Relaxed structures from a DFT study of CH adsorbed on Mo(321)

They can include metastable forms and reference structures, such as a clean host or a free molecule. Learned potentials proposed many of the starting structures, and made any amorphous part.

A slab (CHMo66), relaxed in rev-vdW-DF2 with the first 30 atoms held:
68
Lattice="9.9571 0 0 -1.9914 11.1768 0 0 0 22.5" pbc="T T F"
Mo 0 0 6
Mo 7.966 1.863 6
Mo 5.974 3.726 6
Mo 3.983 5.588 6
Mo 1.991 7.451 6
Mo 0 9.314 6
Mo 2.987 0.532 6.841
Mo 0.996 2.395 6.841
Mo 8.961 4.258 6.841
Mo 6.97 6.121 6.841
Mo 4.978 7.983 6.841
Mo 2.987 9.846 6.841
Mo 5.974 1.065 7.683
Mo 3.983 2.927 7.683
Mo 1.991 4.79 7.683
Mo 0 6.653 7.683
Mo 7.966 8.516 7.683
Mo 5.974 10.379 7.683
Mo 8.961 1.597 8.525
Mo 6.97 3.46 8.525
Mo 4.978 5.322 8.525
Mo 2.987 7.185 8.525
Mo 0.996 9.048 8.525
Mo -0.996 10.911 8.525
Mo 3.983 0.266 9.366
Mo 1.991 2.129 9.366
Mo 0 3.992 9.366
Mo 7.966 5.854 9.366
Mo 5.974 7.717 9.366
Mo 3.983 9.58 9.366
Mo 6.984 0.797 10.223
Mo 4.991 2.656 10.193
Mo 3.004 4.51 10.223
Mo 1.015 6.381 10.213
Mo -0.974 8.236 10.218
Mo 6.994 10.099 10.21
Mo 0.047 1.316 11.068
Mo 8.003 3.158 11.079
Mo 6.009 5.03 11.071
Mo 4.017 6.894 11.067
Mo 2.03 8.755 11.076
Mo 0.045 10.613 11.066
Mo 3.025 1.847 11.912
Mo 1.039 3.722 11.894
Mo -0.96 5.55 11.916
Mo 7.005 7.43 11.909
Mo 5.009 9.282 11.912
Mo 3.035 11.167 11.915
Mo 8.059 0.469 12.754
Mo 5.962 2.415 12.773
Mo 4.007 4.25 12.776
Mo 2.013 6.131 12.786
Mo 0.019 7.963 12.77
Mo 8.007 9.831 12.78
Mo 0.999 1.089 13.47
Mo 8.878 2.892 13.543
Mo 6.92 4.868 13.504
Mo 4.942 6.665 13.488
Mo 2.942 8.52 13.492
Mo 0.995 10.383 13.491
Mo 3.889 1.593 14.24
Mo 1.933 3.437 14.217
Mo -0.041 5.283 14.225
Mo 7.947 7.168 14.228
Mo 5.931 9.016 14.225
Mo 4.051 10.986 14.226
C 7.253 1.693 14.383
H 7.359 1.811 15.481

A slab (CHMo66), relaxed in rev-vdW-DF2 with the first 30 atoms held:
68
Lattice="9.9571 0 0 -1.9914 11.1768 0 0 0 22.5" pbc="T T F"
Mo 0 0 6
Mo 7.966 1.863 6
Mo 5.974 3.726 6
Mo 3.983 5.588 6
Mo 1.991 7.451 6
Mo 0 9.314 6
Mo 2.987 0.532 6.841
Mo 0.996 2.395 6.841
Mo 8.961 4.258 6.841
Mo 6.97 6.121 6.841
Mo 4.978 7.983 6.841
Mo 2.987 9.846 6.841
Mo 5.974 1.065 7.683
Mo 3.983 2.927 7.683
Mo 1.991 4.79 7.683
Mo 0 6.653 7.683
Mo 7.966 8.516 7.683
Mo 5.974 10.379 7.683
Mo 8.961 1.597 8.525
Mo 6.97 3.46 8.525
Mo 4.978 5.322 8.525
Mo 2.987 7.185 8.525
Mo 0.996 9.048 8.525
Mo -0.996 10.911 8.525
Mo 3.983 0.266 9.366
Mo 1.991 2.129 9.366
Mo 0 3.992 9.366
Mo 7.966 5.854 9.366
Mo 5.974 7.717 9.366
Mo 3.983 9.58 9.366
Mo 6.987 0.786 10.211
Mo 4.993 2.642 10.198
Mo 3.003 4.518 10.204
Mo 1.015 6.373 10.229
Mo -0.972 8.24 10.223
Mo 6.997 10.104 10.221
Mo 7.987 3.168 11.027
Mo 0.035 1.313 11.093
Mo 6.006 5.03 11.065
Mo 4.018 6.902 11.069
Mo 2.026 8.751 11.073
Mo 0.03 10.63 11.089
Mo 3.025 1.845 11.907
Mo 1.046 3.705 11.902
Mo -0.968 5.547 11.915
Mo 7.02 7.429 11.912
Mo 5.019 9.282 11.901
Mo 3.021 11.141 11.905
Mo 7.986 0.507 12.747
Mo 6.007 2.37 12.749
Mo 4.085 4.263 12.724
Mo 2.011 6.092 12.791
Mo 0.022 7.951 12.791
Mo 7.993 9.848 12.786
Mo 8.851 2.909 13.52
Mo 6.956 4.823 13.474
Mo 4.947 6.692 13.494
Mo 2.944 8.523 13.494
Mo 0.966 10.406 13.479
Mo 0.956 1.152 13.581
Mo 3.97 1.61 14.223
Mo 2.101 3.441 14.238
Mo -0.04 5.223 14.249
Mo 7.971 7.152 14.237
Mo 5.953 9.01 14.219
Mo 3.972 10.871 14.203
C 0.263 2.97 15.08
H 0.025 2.704 16.126
